Relaxed structures from a DFT study of atomic Al adsorbed on Al-terminated θ-CuAl2(001) precovered with 2.7 dmap per nm²

They can include metastable forms and reference structures, such as a clean host or a free molecule. Learned potentials proposed many of the starting structures, and made any amorphous part.

A slab (Al80C25Cu30H60N5O5), relaxed in rev-vdW-DF2 with the first 60 atoms held:
205
Lattice="13.5152 0 0 0 13.5152 0 0 0 27.5" pbc="T T F"
Al 2.275 0.068 6
Al 5.474 0.428 6
Al 13.447 2.275 6
Al 3.131 2.635 6
Al 7.681 2.771 6
Al 10.88 3.131 6
Al 5.338 4.978 6
Al 8.537 5.338 6
Al 13.087 5.474 6
Al 2.771 5.834 6
Al 10.744 7.681 6
Al 0.428 8.041 6
Al 4.978 8.177 6
Al 8.177 8.537 6
Al 2.635 10.384 6
Al 5.834 10.744 6
Al 10.384 10.88 6
Al 0.068 11.24 6
Al 8.041 13.087 6
Al 11.24 13.447 6
Cu 0 0 7.218
Cu 9.461 1.352 7.218
Cu 5.406 2.703 7.218
Cu 1.352 4.055 7.218
Cu 10.812 5.406 7.218
Cu 6.758 6.758 7.218
Cu 2.703 8.109 7.218
Cu 12.164 9.461 7.218
Cu 8.109 10.812 7.218
Cu 4.055 12.164 7.218
Al 3.987 0.924 8.435
Al 7.186 1.284 8.435
Al 11.736 1.419 8.435
Al 1.419 1.779 8.435
Al 9.393 3.627 8.435
Al 12.591 3.987 8.435
Al 3.627 4.122 8.435
Al 6.826 4.482 8.435
Al 1.284 6.33 8.435
Al 4.482 6.69 8.435
Al 9.033 6.826 8.435
Al 12.232 7.186 8.435
Al 6.69 9.033 8.435
Al 9.889 9.393 8.435
Al 0.924 9.529 8.435
Al 4.122 9.889 8.435
Al 12.096 11.736 8.435
Al 1.779 12.096 8.435
Al 6.33 12.232 8.435
Al 9.529 12.591 8.435
Cu 0 0 9.653
Cu 9.461 1.352 9.653
Cu 5.406 2.703 9.653
Cu 1.352 4.055 9.653
Cu 10.812 5.406 9.653
Cu 6.758 6.758 9.653
Cu 2.703 8.109 9.653
Cu 12.164 9.461 9.653
Cu 8.109 10.812 9.653
Cu 4.055 12.164 9.653
Al 5.311 5.013 10.728
Al 8.498 5.297 10.729
Al 13.121 5.55 10.693
Al 11.237 13.373 10.73
Al 5.428 0.435 10.817
Al 13.413 2.301 10.793
Al 3.152 2.591 10.764
Al 7.671 2.794 10.772
Al 10.906 3.148 10.84
Al 2.755 5.86 10.83
Al 10.756 7.697 10.825
Al 0.446 8.062 10.821
Al 4.944 8.154 10.841
Al 8.211 8.544 10.792
Al 2.623 10.398 10.807
Al 5.798 10.709 10.766
Al 10.389 10.817 10.829
Al 0.12 11.227 10.785
Al 8.007 13.087 10.766
Al 2.301 0.029 10.867
Cu 9.532 1.416 12.13
Cu 5.411 2.663 12.122
Cu 1.418 4.059 12.103
Cu 10.809 5.404 12.113
Cu 6.72 6.831 12.151
Cu 2.68 8.055 12.165
Cu 12.141 9.434 12.165
Cu 8.201 10.77 12.162
Cu 4.034 12.228 12.189
Cu 0.134 13.505 12.19
Al 9.055 6.923 12.846
Al 7.255 1.181 12.943
Al 1.649 1.772 12.866
Al 3.792 4.38 12.889
Al 11.825 1.41 12.989
Al 9.151 3.747 12.971
Al 12.696 4.147 13.014
Al 12.475 7.09 12.967
Al 6.527 9.154 12.97
Al 0.953 9.653 13.033
Al 12.167 11.768 13.024
Al 6.396 12.206 12.985
Al 9.663 12.637 12.983
Al 6.673 4.577 13.117
Al 4.032 9.926 13.099
Al 1.427 6.207 13.399
Al 4.509 6.879 13.436
Al 4.537 0.776 13.528
Al 10.089 9.816 13.511
Al 1.91 12.071 13.547
O 2.898 1.506 14.211
O 9.532 8.088 14.217
O 12.223 2.786 14.273
H 10.389 3.271 15.121
O 1.812 5.858 15.1
H 3.667 3.131 15.235
O 2.236 12.235 15.308
C 3.037 2.24 15.449
H 1.307 3.516 15.377
H 7.006 1.599 15.509
C 11.425 3.047 15.46
H 8.328 5.976 15.483
H 2.782 8.458 15.528
H 5.765 2.865 15.598
H 11.972 5.135 15.555
C 9.076 8.015 15.577
H 8.069 8.468 15.619
N 5.035 0.871 15.718
H 11.083 0.92 15.682
N 10.116 10.216 15.744
H 8.012 10.567 15.733
H 9.027 12.02 15.676
N 4.361 7.088 15.759
H 6.374 7.667 15.842
H 5.217 9.024 15.82
H 11.358 11.915 15.821
H 6.46 12.84 15.801
H 0.388 8.139 15.872
H 12.22 10.354 15.897
H 0.993 1.86 16.004
C 6.066 1.889 16.001
C 1.704 2.697 15.992
H 3.894 5.046 15.996
H 5.637 5.436 16.035
H 10.012 6.123 16.044
H 4.757 12.307 15.968
H 13.374 13.064 15.968
C 9.018 6.588 16.089
H 0.98 10.791 16.095
C 8.933 11.02 16.125
C 11.974 4.245 16.207
C 3.045 7.63 16.213
C 5.407 8.018 16.22
C 11.326 10.899 16.234
C 5.485 13.081 16.248
C 11.425 1.78 16.315
C 1.899 6.614 16.267
H 11.051 8.415 16.288
H 3.132 0.382 16.445
C 3.762 1.276 16.362
C 4.637 5.767 16.356
C 10.049 8.871 16.358
C 1.493 11.733 16.399
H 8.927 2.694 16.538
H 13.005 4.063 16.541
H 12.464 1.573 16.612
H 13.277 6.625 16.575
C 0.593 7.341 16.607
H 8.878 0.923 16.789
C 0.445 12.747 16.845
H 1.825 3.076 17.021
H 6.231 1.963 17.093
H 11.352 4.442 17.093
H 2.106 5.912 17.107
H 8.664 6.575 17.133
C 9.199 1.892 17.241
H 3.176 8.058 17.228
H 8.873 11.113 17.227
H 0.934 0.115 17.283
H 5.433 8.053 17.328
H 3.109 10.544 17.258
H 11.314 10.949 17.34
H 5.586 13.129 17.35
H 3.953 1.712 17.361
H 9.765 8.946 17.425
N 10.624 1.914 17.525
H 4.61 5.826 17.462
C 2.487 11.428 17.54
H 0.636 7.782 17.613
H 3.171 12.286 17.604
H 13.286 12.338 17.611
H 8.633 2.044 18.172
H 0.327 10.037 18.215
H 10.731 13.383 18.167
C 10.966 0.902 18.512
H 12.04 0.948 18.743
H 1.708 9.152 18.933
N 1.892 11.281 18.867
C 1.092 10.079 19.002
H 10.401 1.085 19.438
H 3.647 10.502 19.825
H 3.461 12.286 19.835
C 2.909 11.336 19.902
H 0.585 10.075 19.98
H 2.437 11.278 20.894
